Relaxed structures from a DFT study of the L12 Al3Sc(111) / 8.1 F atoms per nm² / L12 Al3Sc(111) junction

They can include metastable forms and reference structures, such as a clean host or a free molecule. Learned potentials proposed many of the starting structures, and made any amorphous part.

One of the parted halves (51 Al, 3 F and 16 Sc atoms), relaxed in r2SCAN with the first 24 atoms held:
70
Lattice="10.0101 0 0 -5.005 8.669 0 0 0 38" pbc="T T F"
Sc 0.149 0.265 27.815
Al 5.155 0.265 27.815
Al 2.652 1.71 27.815
Al 7.657 1.71 27.815
Al 0.149 3.155 27.815
Sc 5.154 3.155 27.815
Al -2.353 4.6 27.815
Al 2.652 4.6 27.815
Sc 0.149 6.045 27.815
Al 5.155 6.045 27.815
Al -2.353 7.489 27.815
Al 2.652 7.489 27.815
Sc 3.486 0.265 30.174
Al 8.491 0.265 30.174
Al 0.984 1.71 30.174
Al 5.989 1.71 30.174
Sc -1.519 3.155 30.174
Al 3.486 3.155 30.174
Al 0.984 4.6 30.174
Al 5.989 4.6 30.174
Al -1.519 6.045 30.174
Sc 3.486 6.045 30.174
Al -4.021 7.489 30.174
Al 0.984 7.489 30.174
F 1.199 1.289 17.285
F 5.509 3.796 18.162
Al -1.005 7.063 18.214
Al -3.444 8.407 18.214
Sc 6.506 5.516 18.369
Al -0.17 1.839 18.458
Al -0.763 4.414 18.459
Al 1.625 6.634 18.487
Al 4.135 7.418 18.483
F 3.577 2.089 19.108
Sc 5.11 3.196 20.114
Al 2.532 1.715 20.523
Al 5.299 0.188 20.64
Al 7.632 1.702 20.63
Al -2.375 7.477 20.631
Al 2.609 4.712 20.707
Sc 0.127 0.273 20.778
Al 0.225 3.192 20.754
Al -2.359 4.523 20.76
Sc 0.111 6.041 20.807
Al 5.079 6.032 20.767
Al 2.65 7.511 20.812
Al 3.499 3.157 22.915
Sc 3.472 0.265 22.996
Al 5.968 1.74 23.002
Al 5.946 4.547 23.047
Al 8.446 0.293 23.082
Al 0.979 1.707 23.085
Sc -1.508 3.149 23.122
Al 1.005 4.611 23.09
Al -1.562 6.029 23.063
Al -4.026 7.476 23.073
Al 0.973 7.51 23.093
Sc 3.481 6.07 23.168
Al 1.832 0.269 25.441
Sc 6.82 0.264 25.438
Al 4.327 1.721 25.401
Al 6.808 3.147 25.443
Sc 1.83 3.155 25.408
Al 4.332 4.578 25.446
Sc -3.192 6.041 25.423
Al -0.694 7.504 25.439
Al -0.682 1.708 25.457
Al -0.688 4.598 25.46
Al 1.816 6.045 25.469
Al 4.326 7.503 25.467

One of the parted halves (42 Al, 6 F and 15 Sc atoms), relaxed in r2SCAN with the first 24 atoms held:
63
Lattice="10.0101 0 0 -5.005 8.669 0 0 0 38" pbc="T T F"
Al 1.668 0 6.5
Sc 6.673 0 6.5
Al -0.834 1.445 6.5
Al 4.171 1.445 6.5
Sc 1.668 2.89 6.5
Al 6.673 2.89 6.5
Al -0.834 4.335 6.5
Al 4.171 4.335 6.5
Sc -3.337 5.779 6.5
Al 1.668 5.779 6.5
Al -0.834 7.224 6.5
Al 4.171 7.224 6.5
Sc 3.337 0 8.859
Al 8.342 0 8.859
Al 0.834 1.445 8.859
Al 5.839 1.445 8.859
Sc -1.668 2.89 8.859
Al 3.337 2.89 8.859
Al 0.834 4.335 8.859
Al 5.839 4.335 8.859
Al -1.668 5.779 8.859
Sc 3.337 5.779 8.859
Al -4.171 7.224 8.859
Al 0.834 7.224 8.859
Al 2.51 1.442 11.237
Al 7.511 1.451 11.25
Al -0.01 2.889 11.221
Sc 5.002 2.884 11.202
Al 2.506 4.349 11.228
Al 7.508 4.33 11.222
Al 4.986 5.775 11.219
Al -2.492 7.235 11.229
Al 2.498 7.221 11.224
Al 5.001 0.002 11.252
Sc 10.002 0.005 11.26
Sc -0.001 5.778 11.257
Sc 6.65 5.762 13.546
Al 1.736 0.009 13.623
Sc 1.622 2.941 13.579
Al 6.624 2.868 13.58
Al 4.171 4.276 13.555
Al 1.659 5.783 13.644
Al 4.194 7.147 13.623
Sc 1.733 8.66 13.619
Al -0.806 1.405 13.689
Al 4.152 1.432 13.69
Al -0.91 4.331 13.652
Al -0.802 7.269 13.744
Al 1.315 1.37 15.919
Al -1.696 5.857 15.887
Al -4.108 7.3 15.886
Sc 8.15 2.767 16.048
Al 0.593 4.459 16.002
Sc 3.387 5.489 16.01
Al 0.792 7.285 16.084
Al 3.483 8.403 16.082
F 5.195 0.021 17.104
F 2.629 1.45 17.131
F 6.4 2.783 17.06
F 3.952 3.944 17.178
F 8.393 1.074 17.262
Sc 4.593 2.008 17.481
F 4.616 1.947 19.286

One of the parted halves (51 Al, 1 F and 16 Sc atoms), relaxed in r2SCAN with the first 24 atoms held:
68
Lattice="10.0101 0 0 -5.005 8.669 0 0 0 38" pbc="T T F"
Sc 0.149 0.265 27.815
Al 5.155 0.265 27.815
Al 2.652 1.71 27.815
Al 7.657 1.71 27.815
Al 0.149 3.155 27.815
Sc 5.154 3.155 27.815
Al -2.353 4.6 27.815
Al 2.652 4.6 27.815
Sc 0.149 6.045 27.815
Al 5.155 6.045 27.815
Al -2.353 7.489 27.815
Al 2.652 7.489 27.815
Sc 3.486 0.265 30.174
Al 8.491 0.265 30.174
Al 0.984 1.71 30.174
Al 5.989 1.71 30.174
Sc -1.519 3.155 30.174
Al 3.486 3.155 30.174
Al 0.984 4.6 30.174
Al 5.989 4.6 30.174
Al -1.519 6.045 30.174
Sc 3.486 6.045 30.174
Al -4.021 7.489 30.174
Al 0.984 7.489 30.174
F 5.512 3.778 18.282
Al -0.98 7.132 18.258
Al -3.349 8.505 18.256
Sc 6.512 5.515 18.401
Al -0.111 1.866 18.476
Al -0.7 4.453 18.471
Al 1.666 6.627 18.479
Al 4.197 7.421 18.467
Sc 5.19 3.221 20.277
Al 5.191 0.274 20.42
Al 2.642 1.745 20.419
Al 7.69 1.703 20.577
Al 2.629 4.627 20.575
Al -2.389 7.428 20.661
Sc 0.166 0.273 20.819
Al 0.194 3.178 20.787
Al -2.312 4.542 20.779
Sc 0.147 6.063 20.818
Al 5.078 6.054 20.777
Al 2.65 7.542 20.791
Sc 3.48 0.255 22.999
Al 5.972 1.725 22.975
Al 3.509 3.149 22.977
Al 8.466 0.286 23.081
Al 1.006 1.723 23.076
Sc -1.51 3.144 23.135
Al 1.015 4.589 23.08
Al 5.962 4.555 23.055
Al -1.534 6.028 23.087
Sc 3.474 6.046 23.136
Al -4.028 7.469 23.087
Al 0.984 7.516 23.075
Al 1.834 0.268 25.441
Sc 6.819 0.269 25.423
Al 4.327 1.721 25.403
Al 6.802 3.15 25.443
Sc 1.822 3.153 25.422
Al 4.328 4.577 25.44
Sc -3.189 6.041 25.433
Al -0.689 7.504 25.441
Al -0.683 1.707 25.461
Al -0.685 4.598 25.465
Al 1.815 6.044 25.46
Al 4.32 7.489 25.464

One of the parted halves (42 Al, 5 F and 15 Sc atoms), relaxed in r2SCAN with the first 24 atoms held:
62
Lattice="10.0101 0 0 -5.005 8.669 0 0 0 38" pbc="T T F"
Al 1.668 0 6.5
Sc 6.673 0 6.5
Al -0.834 1.445 6.5
Al 4.171 1.445 6.5
Sc 1.668 2.89 6.5
Al 6.673 2.89 6.5
Al -0.834 4.335 6.5
Al 4.171 4.335 6.5
Sc -3.337 5.779 6.5
Al 1.668 5.779 6.5
Al -0.834 7.224 6.5
Al 4.171 7.224 6.5
Sc 3.337 0 8.859
Al 8.342 0 8.859
Al 0.834 1.445 8.859
Al 5.839 1.445 8.859
Sc -1.668 2.89 8.859
Al 3.337 2.89 8.859
Al 0.834 4.335 8.859
Al 5.839 4.335 8.859
Al -1.668 5.779 8.859
Sc 3.337 5.779 8.859
Al -4.171 7.224 8.859
Al 0.834 7.224 8.859
Al 7.515 1.444 11.236
Al -0.003 2.888 11.229
Sc 5.007 2.893 11.193
Al -2.494 4.322 11.212
Al 2.5 4.339 11.235
Al 4.991 5.779 11.211
Al -2.492 7.241 11.232
Al 2.503 7.22 11.231
Sc 0.001 0.001 11.259
Al 5.002 0.006 11.253
Al 2.511 1.445 11.255
Sc 0.001 5.781 11.259
Sc 6.657 5.752 13.513
Sc 1.627 2.942 13.615
Al 6.624 2.86 13.555
Al -0.902 4.339 13.643
Al 4.171 4.276 13.557
Al 1.659 5.783 13.647
Al 4.21 7.168 13.643
Sc 1.736 8.659 13.614
Al 1.702 0.042 13.737
Al -0.825 1.436 13.651
Al 4.161 1.428 13.665
Al -0.813 7.272 13.738
Al -1.71 5.825 15.858
Al -4.109 7.212 15.855
Sc 8.081 2.789 16.015
Al 0.57 4.469 16.039
Sc 3.378 5.504 16.013
Al 3.586 8.512 16.037
Al 0.878 1.43 16.078
Al 0.797 7.26 16.072
F 2.41 1.481 17.06
F 6.402 2.512 17.107
F 3.977 3.913 17.109
F 0.068 8.607 17.055
Sc 4.448 1.927 17.357
F 4.408 1.851 19.162

One of the parted halves (51 Al, 2 F and 16 Sc atoms), relaxed in r2SCAN with the first 24 atoms held:
69
Lattice="10.0101 0 0 -5.005 8.669 0 0 0 38" pbc="T T F"
Sc 0.149 0.265 27.815
Al 5.155 0.265 27.815
Al 2.652 1.71 27.815
Al 7.657 1.71 27.815
Al 0.149 3.155 27.815
Sc 5.154 3.155 27.815
Al -2.353 4.6 27.815
Al 2.652 4.6 27.815
Sc 0.149 6.045 27.815
Al 5.155 6.045 27.815
Al -2.353 7.489 27.815
Al 2.652 7.489 27.815
Sc 3.486 0.265 30.174
Al 8.491 0.265 30.174
Al 0.984 1.71 30.174
Al 5.989 1.71 30.174
Sc -1.519 3.155 30.174
Al 3.486 3.155 30.174
Al 0.984 4.6 30.174
Al 5.989 4.6 30.174
Al -1.519 6.045 30.174
Sc 3.486 6.045 30.174
Al -4.021 7.489 30.174
Al 0.984 7.489 30.174
F 5.51 3.808 18.172
Al -0.989 6.988 18.181
Al -3.386 8.458 18.224
Sc 6.51 5.525 18.387
Al -0.118 1.818 18.497
Al -0.749 4.361 18.482
Al 1.656 6.588 18.468
Al 4.18 7.381 18.462
F 5.019 1.287 19.104
Sc 5.19 3.152 20.121
Al 5.235 0.178 20.497
Al 2.501 1.822 20.63
Al 2.636 4.625 20.567
Al -2.361 7.446 20.613
Al 7.766 1.724 20.714
Sc 0.164 0.235 20.82
Al 0.149 3.17 20.81
Al -2.35 4.533 20.794
Sc 0.141 6.04 20.793
Al 5.071 6.013 20.765
Al 2.646 7.548 20.775
Al 5.979 1.718 22.912
Sc 3.489 0.256 22.978
Al 3.52 3.157 22.995
Al 5.955 4.534 23.049
Al 8.485 0.289 23.096
Al 1.003 1.716 23.091
Al 1.021 4.577 23.075
Al -1.535 6.033 23.077
Sc 3.475 6.05 23.125
Al -4.017 7.45 23.076
Al 0.981 7.481 23.086
Sc -1.501 3.16 23.175
Al 1.836 0.267 25.435
Sc 6.816 0.274 25.411
Al 4.325 1.722 25.393
Sc 1.818 3.157 25.431
Al 4.321 4.581 25.443
Sc -3.19 6.038 25.429
Al -0.692 7.507 25.438
Al -0.684 1.707 25.472
Al 6.798 3.153 25.45
Al -0.678 4.61 25.469
Al 1.813 6.047 25.457
Al 4.322 7.487 25.462

One of the parted halves (48 Al, 7 F and 16 Sc atoms), relaxed in r2SCAN with the first 24 atoms held:
71
Lattice="10.0101 0 0 -5.005 8.669 0 0 0 38" pbc="T T F"
Al 1.668 0 6.5
Sc 6.673 0 6.5
Al -0.834 1.445 6.5
Al 4.171 1.445 6.5
Sc 1.668 2.89 6.5
Al 6.673 2.89 6.5
Al -0.834 4.335 6.5
Al 4.171 4.335 6.5
Sc -3.337 5.779 6.5
Al 1.668 5.779 6.5
Al -0.834 7.224 6.5
Al 4.171 7.224 6.5
Sc 3.337 0 8.859
Al 8.342 0 8.859
Al 0.834 1.445 8.859
Al 5.839 1.445 8.859
Sc -1.668 2.89 8.859
Al 3.337 2.89 8.859
Al 0.834 4.335 8.859
Al 5.839 4.335 8.859
Al -1.668 5.779 8.859
Sc 3.337 5.779 8.859
Al -4.171 7.224 8.859
Al 0.834 7.224 8.859
Al 2.496 1.442 11.235
Al 7.501 1.447 11.223
Al -0.009 2.89 11.22
Sc 4.99 2.87 11.228
Al 2.506 4.336 11.229
Al 7.501 4.331 11.222
Al 4.997 5.771 11.224
Al -2.507 7.219 11.226
Al 2.503 7.214 11.223
Al -0.009 8.665 11.234
Sc -0.004 5.787 11.264
Sc -5.002 8.664 11.262
Al 6.664 2.871 13.531
Sc 6.703 0.005 13.564
Al 9.174 1.445 13.611
Sc 1.647 2.934 13.573
Al 4.155 4.316 13.556
Al -0.853 4.37 13.621
Al 1.654 5.794 13.632
Sc 6.657 5.772 13.597
Al 4.211 7.237 13.647
Al 1.755 0.041 13.691
Al -0.848 7.316 13.691
Al 4.203 1.509 14.282
Al 8.378 0.002 15.938
Al 0.878 1.459 15.852
Al -1.624 5.794 15.883
Al 0.737 7.327 15.905
Sc 8.224 2.887 15.97
Al 0.826 4.379 15.972
Sc 3.426 5.683 15.983
Al -4.129 7.344 15.988
F 4.318 1.702 16.104
F 6.459 3.121 16.974
F 4.324 4.309 17.234
Sc 6.272 5.102 17.923
Sc 4.84 2.303 18.008
Al 1.996 0.29 18.131
Al -0.516 1.344 18.127
Al 1.442 6.108 18.108
Al -1.118 7.097 18.123
Al -0.714 4.41 18.174
Al 4.038 7.371 18.305
F 2.973 1.758 18.612
F 5.794 0.869 18.665
F 5.151 6.322 19.23
F 5.624 3.661 19.271

One of the parted halves (45 Al and 15 Sc atoms), relaxed in r2SCAN with the first 24 atoms held:
60
Lattice="10.0101 0 0 -5.005 8.669 0 0 0 38" pbc="T T F"
Sc 0.149 0.265 27.815
Al 5.155 0.265 27.815
Al 2.652 1.71 27.815
Al 7.657 1.71 27.815
Al 0.149 3.155 27.815
Sc 5.154 3.155 27.815
Al -2.353 4.6 27.815
Al 2.652 4.6 27.815
Sc 0.149 6.045 27.815
Al 5.155 6.045 27.815
Al -2.353 7.489 27.815
Al 2.652 7.489 27.815
Sc 3.486 0.265 30.174
Al 8.491 0.265 30.174
Al 0.984 1.71 30.174
Al 5.989 1.71 30.174
Sc -1.519 3.155 30.174
Al 3.486 3.155 30.174
Al 0.984 4.6 30.174
Al 5.989 4.6 30.174
Al -1.519 6.045 30.174
Sc 3.486 6.045 30.174
Al -4.021 7.489 30.174
Al 0.984 7.489 30.174
Al 5.183 0.264 20.598
Al 2.635 1.735 20.599
Al 7.64 1.685 20.598
Al 0.178 3.154 20.599
Al -2.371 4.625 20.597
Al 2.635 4.575 20.599
Al 5.184 6.044 20.594
Al -2.37 7.464 20.599
Al 2.634 7.515 20.6
Sc 0.148 0.266 20.753
Sc 5.152 3.154 20.754
Sc 0.147 6.044 20.753
Al 8.466 0.266 23.044
Al 0.997 1.732 23.043
Al 6.002 1.687 23.042
Al 3.461 3.154 23.045
Al 0.997 4.577 23.042
Al 6.001 4.621 23.043
Al -1.545 6.044 23.043
Al -4.009 7.468 23.043
Al 0.997 7.511 23.042
Sc 3.487 0.265 23.104
Sc -1.517 3.155 23.105
Sc 3.488 6.045 23.102
Al 1.812 0.265 25.444
Sc 6.823 0.265 25.432
Al -0.682 1.706 25.445
Al 4.322 1.714 25.444
Sc 1.817 3.155 25.432
Al 6.817 3.155 25.444
Al -0.682 4.603 25.445
Al 4.323 4.596 25.444
Sc -3.187 6.044 25.431
Al 1.813 6.045 25.443
Al -0.683 7.486 25.445
Al 4.323 7.493 25.444
